Relaxed structures from a DFT study of Hf(MeCp)2Me(OMe) adsorbed on W(110), with half a layer of O in threefold hollows (2×1)

They can include metastable forms and reference structures, such as a clean host or a free molecule. Learned potentials proposed many of the starting structures, and made any amorphous part.

The free adsorbate (C14H20HfO), relaxed in r2SCAN+rVV10:
36
C14H20HfO
Hf 0.073 0.341 0.005
C -1.642 1.381 1.5
C -2.345 1.09 0.302
C -3.451 0.101 0.144
C -1.797 1.905 -0.709
C -0.791 2.728 -0.136
C -0.71 2.416 1.232
H -1.817 0.913 2.459
H -3.45 -0.337 -0.854
H -4.422 0.58 0.301
H -3.356 -0.711 0.864
H -2.094 1.904 -1.746
H -0.187 3.45 -0.665
H -0.034 2.859 1.948
C 1.766 -0.899 1.411
C 2.298 -0.915 0.102
C 2.493 -2.116 -0.769
C 2.585 0.429 -0.246
C 2.236 1.263 0.838
C 1.714 0.438 1.866
H 1.427 -1.766 1.961
H 3.327 -1.965 -1.455
H 1.608 -2.331 -1.374
H 2.704 -3.002 -0.169
H 2.998 0.754 -1.188
H 2.346 2.336 0.875
H 1.363 0.766 2.833
C 0.378 0.476 -2.228
H 1.092 -0.268 -2.593
H -0.573 0.285 -2.735
H 0.73 1.455 -2.57
C -0.894 -2.753 0.167
O -0.799 -1.381 -0.018
H -1.033 -3.258 -0.796
H -1.751 -3.002 0.804
H 0.009 -3.165 0.637

A slab (C14H20HfO13W96), relaxed in rev-vdW-DF2 with the first 48 atoms held:
144
Lattice="13.8253 0 0 -4.0021 12.3486 0 0 0 32.1056" pbc="T T F"
W 4.73 0.515 5.017
W 11.642 0.515 5.017
W 0.364 1.543 5.017
W 7.277 1.543 5.017
W 2.911 2.573 5.017
W 9.823 2.573 5.017
W 5.457 3.602 5.017
W 12.37 3.602 5.017
W 1.092 4.63 5.017
W 8.004 4.63 5.017
W 3.638 5.66 5.017
W 10.551 5.66 5.017
W -0.727 6.689 5.017
W 6.185 6.689 5.017
W 1.819 7.717 5.017
W 8.732 7.717 5.017
W -2.546 8.747 5.017
W 4.365 8.747 5.017
W 0 9.776 5.017
W 6.913 9.776 5.017
W 2.546 10.806 5.017
W 9.459 10.806 5.017
W -1.819 11.834 5.017
W 5.094 11.834 5.017
W 0 0 7.259
W 6.913 0 7.259
W 2.546 1.029 7.259
W 9.459 1.029 7.259
W 5.094 2.058 7.259
W 12.007 2.058 7.259
W 0.727 3.087 7.259
W 7.64 3.087 7.259
W 3.275 4.117 7.259
W 10.188 4.117 7.259
W -1.092 5.145 7.259
W 5.821 5.145 7.259
W 1.455 6.174 7.259
W 8.367 6.174 7.259
W 4.002 7.204 7.259
W 10.915 7.204 7.259
W -0.364 8.232 7.259
W 6.548 8.232 7.259
W 2.183 9.262 7.259
W 9.096 9.262 7.259
W -2.183 10.291 7.259
W 4.73 10.291 7.259
W 0.364 11.319 7.259
W 7.277 11.319 7.259
W 4.707 0.518 9.478
W 11.623 0.52 9.487
W 0.35 1.549 9.527
W 7.263 1.552 9.521
W 2.891 2.575 9.489
W 9.804 2.583 9.484
W 5.443 3.606 9.531
W 12.355 3.607 9.528
W 1.069 4.633 9.485
W 7.986 4.632 9.49
W 3.625 5.661 9.523
W 10.537 5.668 9.529
W -0.747 6.693 9.489
W 6.167 6.691 9.485
W 1.806 7.718 9.523
W 8.719 7.723 9.529
W -2.565 8.753 9.49
W 4.348 8.753 9.495
W -0.007 9.778 9.528
W 6.886 9.788 9.537
W 2.539 10.806 9.498
W 9.44 10.807 9.488
W -1.835 11.838 9.528
W 5.088 11.844 9.53
W 13.694 0.046 11.697
W 6.771 0.084 11.66
W 2.566 1.013 11.744
W 9.479 1.001 11.737
W 4.972 2.105 11.705
W 11.88 2.108 11.697
W 0.747 3.069 11.743
W 7.667 3.072 11.748
W 3.143 4.163 11.699
W 10.066 4.162 11.7
W -1.071 5.128 11.743
W 5.851 5.125 11.747
W 1.326 6.22 11.692
W 8.244 6.218 11.705
W 4.015 7.164 11.724
W 10.937 7.193 11.748
W -0.488 8.286 11.698
W 6.42 8.271 11.692
W 9.112 9.244 11.747
W -2.311 10.34 11.702
W 0.378 11.308 11.729
W 7.291 11.301 11.742
W 2.203 9.259 11.764
W 4.607 10.292 11.785
O 0.911 1.345 12.902
O 7.836 1.34 12.914
O -0.903 3.407 12.906
O 6.002 3.401 12.91
O 4.197 5.456 12.908
O 11.098 5.47 12.903
O 2.381 7.488 12.914
O 9.275 7.52 12.909
O 0.533 9.586 12.92
O 7.466 9.571 12.92
O -1.265 11.643 12.91
O 5.705 11.683 12.949
C 3.57 10.014 13.865
H 2.5 9.779 14.026
H 4.245 9.201 14.169
H 3.866 11.038 14.158
H 1.313 11.902 14.515
H 4.748 7.205 15.002
H 6.503 7.454 15.05
H 6.311 10.232 15.109
H 2.055 6.703 15.324
H -0.239 9.742 15.346
H 7.348 0.907 15.641
C 1.61 11.836 15.564
C 5.598 7.409 15.675
C 5.84 9.984 16.061
C 6.687 0.215 16.162
H 5.687 6.538 16.34
O 2.321 8.481 16.314
Hf 3.319 10.116 16.336
C -0.239 10.193 16.348
C 2.047 7.104 16.351
H -1.158 10.795 16.438
C 5.439 8.674 16.467
C 0.962 11.06 16.552
H 1.053 6.925 16.794
H 2.805 6.566 16.948
H -0.283 9.389 17.096
C 5.551 10.895 17.106
H 5.758 11.962 17.094
C 2.706 12.231 17.533
C 4.89 8.795 17.769
C 1.676 11.27 17.77
C 4.945 10.161 18.166
H 7.399 0.273 18.276
H 4.48 7.977 18.359
H 1.429 10.818 18.73
H 4.631 10.559 19.128

A slab (C14H20HfO13W96), relaxed in vdW-DF2 with the first 48 atoms held:
144
Lattice="14.1464 0 0 -4.095 12.6354 0 0 0 32.8512" pbc="T T F"
W 4.839 0.527 5.133
W 11.913 0.527 5.133
W 0.373 1.579 5.133
W 7.446 1.579 5.133
W 2.978 2.632 5.133
W 10.051 2.632 5.133
W 5.584 3.686 5.133
W 12.657 3.686 5.133
W 1.117 4.738 5.133
W 8.19 4.738 5.133
W 3.722 5.791 5.133
W 10.796 5.791 5.133
W -0.744 6.844 5.133
W 6.329 6.844 5.133
W 1.861 7.897 5.133
W 8.934 7.897 5.133
W -2.606 8.95 5.133
W 4.467 8.95 5.133
W 0 10.003 5.133
W 7.073 10.003 5.133
W 2.605 11.056 5.133
W 9.679 11.056 5.133
W -1.861 12.109 5.133
W 5.212 12.109 5.133
W 0 0 7.427
W 7.073 0 7.427
W 2.606 1.053 7.427
W 9.679 1.053 7.427
W 5.212 2.106 7.427
W 12.285 2.106 7.427
W 0.744 3.159 7.427
W 7.818 3.159 7.427
W 3.351 4.212 7.427
W 10.424 4.212 7.427
W -1.117 5.264 7.427
W 5.956 5.264 7.427
W 1.489 6.318 7.427
W 8.562 6.318 7.427
W 4.095 7.371 7.427
W 11.168 7.371 7.427
W -0.373 8.423 7.427
W 6.701 8.423 7.427
W 2.234 9.476 7.427
W 9.307 9.476 7.427
W -2.234 10.53 7.427
W 4.839 10.53 7.427
W 0.373 11.582 7.427
W 7.446 11.582 7.427
W 4.818 0.529 9.702
W 11.895 0.533 9.707
W 7.434 1.589 9.748
W 2.96 2.634 9.712
W 10.031 2.646 9.703
W 1.095 4.742 9.708
W 8.171 4.741 9.712
W 3.711 5.792 9.748
W -0.765 6.849 9.714
W 6.31 6.846 9.706
W 1.853 7.901 9.75
W -2.626 8.956 9.712
W 4.455 8.959 9.715
W 2.605 11.059 9.719
W 9.661 11.057 9.708
W 0.361 1.585 9.752
W 5.572 3.69 9.757
W 12.644 3.692 9.753
W 10.782 5.801 9.754
W 8.921 7.903 9.755
W -0.008 10.008 9.752
W 7.045 10.019 9.762
W -1.875 12.113 9.755
W 5.208 12.121 9.757
W 6.927 0.072 11.938
W 14.005 0.04 11.97
W 2.65 1.031 12.024
W 9.722 1.027 12.01
W 5.083 2.142 11.98
W 12.149 2.156 11.966
W 0.786 3.136 12.023
W 7.864 3.142 12.026
W 3.209 4.253 11.972
W 10.29 4.255 11.971
W -1.078 5.244 12.023
W 6.005 5.241 12.026
W 1.348 6.345 11.972
W 8.424 6.359 11.98
W 4.128 7.33 12.003
W 11.207 7.356 12.027
W -0.519 8.467 11.971
W 6.556 8.459 11.959
W 2.258 9.444 12.002
W 9.342 9.457 12.025
W -2.372 10.572 11.979
W 0.412 11.565 12.008
W 7.484 11.564 12.014
W 4.695 10.518 12.098
O 0.942 1.364 13.181
O 8.025 1.363 13.188
O -0.916 3.474 13.185
O 6.146 3.468 13.191
O 4.3 5.573 13.19
O 11.361 5.584 13.185
O 2.434 7.659 13.185
O 9.493 7.683 13.194
O 0.579 9.791 13.19
O 7.643 9.788 13.198
O -1.285 11.896 13.189
O 5.867 11.978 13.226
C 3.901 10.285 14.374
H 2.917 9.837 14.475
H 4.743 9.629 14.572
H 4.003 11.332 14.649
H 5.989 7.765 15.275
H 1.137 11.324 15.256
H 3.391 6.473 15.507
H 7.645 8.239 15.62
H 6.605 10.954 15.645
H 0.215 8.834 15.927
C 6.684 8.01 16.086
C 1.491 11.288 16.275
H 6.857 0.495 16.437
C 3.266 6.739 16.559
C 6.243 10.556 16.582
H 6.798 7.11 16.694
O 3.191 8.162 16.682
H 2.343 6.29 16.934
C 6.208 9.169 16.934
Hf 3.705 10.02 16.877
C 2.348 12.249 16.906
C 0.201 9.136 16.977
H 4.115 6.354 17.133
H -0.826 9.418 17.227
C 1.134 10.295 17.22
H 0.471 8.272 17.587
C 5.743 11.319 17.673
H 5.673 12.395 17.713
C 5.672 9.089 18.249
C 2.524 11.847 18.25
C 1.816 10.615 18.439
C 5.375 10.407 18.709
H 5.513 8.176 18.803
H 3.103 12.364 18.999
H 1.736 10.065 19.366
H 5.002 10.667 19.687

A slab (C14H20HfO13W96), relaxed in rev-vdW-DF2 with the first 48 atoms held:
144
Lattice="13.8253 0 0 -4.0021 12.3486 0 0 0 32.1056" pbc="T T F"
W 4.73 0.515 5.017
W 11.642 0.515 5.017
W 0.364 1.543 5.017
W 7.277 1.543 5.017
W 2.911 2.573 5.017
W 9.823 2.573 5.017
W 5.457 3.602 5.017
W 12.37 3.602 5.017
W 1.092 4.63 5.017
W 8.004 4.63 5.017
W 3.638 5.66 5.017
W 10.551 5.66 5.017
W -0.727 6.689 5.017
W 6.185 6.689 5.017
W 1.819 7.717 5.017
W 8.732 7.717 5.017
W -2.546 8.747 5.017
W 4.365 8.747 5.017
W 0 9.776 5.017
W 6.913 9.776 5.017
W 2.546 10.806 5.017
W 9.459 10.806 5.017
W -1.819 11.834 5.017
W 5.094 11.834 5.017
W 0 0 7.259
W 6.913 0 7.259
W 2.546 1.029 7.259
W 9.459 1.029 7.259
W 5.094 2.058 7.259
W 12.007 2.058 7.259
W 0.727 3.087 7.259
W 7.64 3.087 7.259
W 3.275 4.117 7.259
W 10.188 4.117 7.259
W -1.092 5.145 7.259
W 5.821 5.145 7.259
W 1.455 6.174 7.259
W 8.367 6.174 7.259
W 4.002 7.204 7.259
W 10.915 7.204 7.259
W -0.364 8.232 7.259
W 6.548 8.232 7.259
W 2.183 9.262 7.259
W 9.096 9.262 7.259
W -2.183 10.291 7.259
W 4.73 10.291 7.259
W 0.364 11.319 7.259
W 7.277 11.319 7.259
W 4.71 0.522 9.483
W 11.627 0.518 9.488
W 0.35 1.55 9.535
W 7.264 1.551 9.525
W 2.891 2.583 9.483
W 9.805 2.577 9.49
W 5.444 3.609 9.525
W 12.358 3.606 9.531
W 1.071 4.636 9.482
W 7.985 4.634 9.486
W 3.622 5.665 9.524
W 10.539 5.662 9.525
W -0.745 6.698 9.494
W 6.166 6.691 9.483
W 1.803 7.725 9.53
W 8.717 7.716 9.515
W -2.567 8.754 9.493
W 4.341 8.751 9.485
W -0.018 9.781 9.543
W 6.904 9.778 9.525
W 2.522 10.808 9.483
W 9.448 10.809 9.506
W -1.835 11.839 9.538
W 5.076 11.839 9.521
W 6.78 0.049 11.693
W 13.661 0.026 11.736
W 2.57 1.015 11.728
W 9.471 1.018 11.745
W 4.97 2.119 11.692
W 11.889 2.082 11.704
W 0.754 3.066 11.739
W 7.663 3.075 11.743
W 3.15 4.169 11.693
W 10.057 4.171 11.7
W -1.061 5.115 11.744
W 5.848 5.133 11.741
W 1.333 6.213 11.691
W 8.243 6.243 11.688
W 4.017 7.19 11.737
W 10.934 7.183 11.729
W -0.51 8.295 11.715
W 6.417 8.283 11.694
W 4.571 10.338 11.678
W 0.384 11.293 11.736
W 7.251 11.303 11.732
W 2.179 9.242 11.759
W 9.091 9.259 11.752
W -2.276 10.306 11.751
O 7.814 1.347 12.904
O 0.946 1.383 12.908
O -0.914 3.394 12.899
O 6.011 3.412 12.903
O 4.194 5.473 12.899
O 11.111 5.462 12.9
O 2.381 7.51 12.916
O 9.308 7.503 12.92
O 7.406 9.581 12.906
O 5.614 11.634 12.898
O -1.194 11.703 12.903
O 0.627 9.531 13.158
C 10.19 10.575 13.55
H 9.412 9.89 13.948
H 9.828 11.586 13.874
H -1.514 7.234 14.238
H 3.483 9.953 14.166
H -2.733 10.377 14.165
H 2.044 12.2 14.648
H 1.03 6.426 14.709
C -0.936 7.435 15.137
C 2.973 10.206 15.096
H 1.894 0.064 15.31
C 2.221 11.383 15.346
H 3.622 0.472 15.407
C 0.396 6.988 15.39
Hf 0.588 9.501 15.361
O -0.856 10.791 15.556
H 10.354 8.308 15.666
C -1.159 12.144 15.802
C -1.431 8.086 16.29
C 2.954 9.403 16.258
H 3.459 8.446 16.37
C 11.017 8.627 16.483
H -2.803 9.728 16.518
C 0.732 7.382 16.7
C 1.757 11.306 16.685
H -1.268 12.318 16.888
H 1.664 7.158 17.21
C -0.372 8.108 17.239
H 1.156 12.054 17.197
C 2.209 10.092 17.264
H 10.589 8.26 17.428
H -0.434 8.534 18.238
C 2.087 9.718 18.708
H 2.036 8.631 18.861
H 1.201 10.175 19.171
H 2.969 10.082 19.259

A slab (C14H20HfO13W96), relaxed in vdW-DF2 with the first 48 atoms held:
144
Lattice="14.1464 0 0 -4.095 12.6354 0 0 0 32.8512" pbc="T T F"
W 4.839 0.527 5.133
W 11.913 0.527 5.133
W 0.373 1.579 5.133
W 7.446 1.579 5.133
W 2.978 2.632 5.133
W 10.051 2.632 5.133
W 5.584 3.686 5.133
W 12.657 3.686 5.133
W 1.117 4.738 5.133
W 8.19 4.738 5.133
W 3.722 5.791 5.133
W 10.796 5.791 5.133
W -0.744 6.844 5.133
W 6.329 6.844 5.133
W 1.861 7.897 5.133
W 8.934 7.897 5.133
W -2.606 8.95 5.133
W 4.467 8.95 5.133
W 0 10.003 5.133
W 7.073 10.003 5.133
W 2.605 11.056 5.133
W 9.679 11.056 5.133
W -1.861 12.109 5.133
W 5.212 12.109 5.133
W 0 0 7.427
W 7.073 0 7.427
W 2.606 1.053 7.427
W 9.679 1.053 7.427
W 5.212 2.106 7.427
W 12.285 2.106 7.427
W 0.744 3.159 7.427
W 7.818 3.159 7.427
W 3.351 4.212 7.427
W 10.424 4.212 7.427
W -1.117 5.264 7.427
W 5.956 5.264 7.427
W 1.489 6.318 7.427
W 8.562 6.318 7.427
W 4.095 7.371 7.427
W 11.168 7.371 7.427
W -0.373 8.423 7.427
W 6.701 8.423 7.427
W 2.234 9.476 7.427
W 9.307 9.476 7.427
W -2.234 10.53 7.427
W 4.839 10.53 7.427
W 0.373 11.582 7.427
W 7.446 11.582 7.427
W 4.819 0.535 9.707
W 11.89 0.527 9.7
W 2.959 2.645 9.703
W 10.033 2.635 9.71
W 5.573 3.694 9.75
W 1.099 4.74 9.708
W 8.17 4.74 9.705
W 3.71 5.8 9.75
W 10.787 5.793 9.746
W 6.311 6.847 9.708
W -0.759 6.853 9.716
W 8.924 7.897 9.742
W -2.623 8.958 9.719
W 4.444 8.955 9.709
W 2.579 11.059 9.708
W 9.678 11.057 9.734
W 5.196 12.114 9.745
W 0.361 1.584 9.752
W 7.434 1.587 9.75
W 12.648 3.691 9.755
W 1.849 7.905 9.757
W -0.019 10.015 9.773
W 7.07 10.005 9.753
W -1.863 12.115 9.759
W 4.674 10.576 11.948
W 6.926 0.041 11.964
W 13.976 0.084 11.952
W 2.651 1.026 12.006
W 9.715 1.034 12.019
W 12.157 2.133 11.976
W 5.075 2.163 11.965
W 0.799 3.145 12.022
W 7.862 3.14 12.019
W 3.221 4.259 11.968
W 10.283 4.26 11.971
W -1.058 5.231 12.025
W 6.004 5.249 12.017
W 1.364 6.351 11.966
W 8.43 6.371 11.958
W 11.211 7.333 12.003
W 4.138 7.359 12.017
W -0.534 8.481 11.972
W 6.572 8.474 11.97
W 2.246 9.458 12.044
W 9.35 9.48 12.042
W 0.397 11.546 12.024
W 7.467 11.567 12.011
W -2.341 10.508 12.085
O 0.957 1.378 13.175
O 8.006 1.36 13.18
O -0.927 3.463 13.181
O 6.161 3.478 13.182
O 4.301 5.594 13.179
O 11.38 5.57 13.178
O 9.525 7.635 13.188
O 2.446 7.672 13.197
O 7.609 9.8 13.184
O 5.768 11.892 13.171
O -1.237 11.971 13.205
O 0.687 9.761 13.501
C 10.618 10.437 14.092
H 9.79 9.803 14.423
H 10.411 11.444 14.463
H -2.642 10.059 14.611
H 3.668 10.251 14.561
H -1.705 7.57 14.832
H 0.823 6.62 14.956
H 2.253 12.49 15.116
C 3.161 10.474 15.484
C -1.016 7.71 15.65
H 2.079 0.022 15.698
C 0.32 7.193 15.717
Hf 0.71 9.749 15.734
H 3.789 0.475 15.8
C 2.416 11.652 15.776
O -0.725 11.064 15.956
C -1.071 12.432 16.195
C 3.16 9.645 16.634
H 10.681 8.5 16.729
H 3.665 8.695 16.722
C -1.327 8.33 16.886
C 0.845 7.518 16.989
H -2.648 10.025 17.082
C 1.976 11.548 17.127
C -2.639 8.95 17.283
H -1.181 12.6 17.271
H 1.81 7.226 17.367
C -0.156 8.263 17.694
C 2.439 10.317 17.67
H 1.395 12.284 17.662
H -2.825 8.806 18.35
H -0.081 8.629 18.706
C 2.354 9.9 19.117
H 2.336 8.815 19.234
H 1.471 10.315 19.607
H 3.232 10.269 19.658
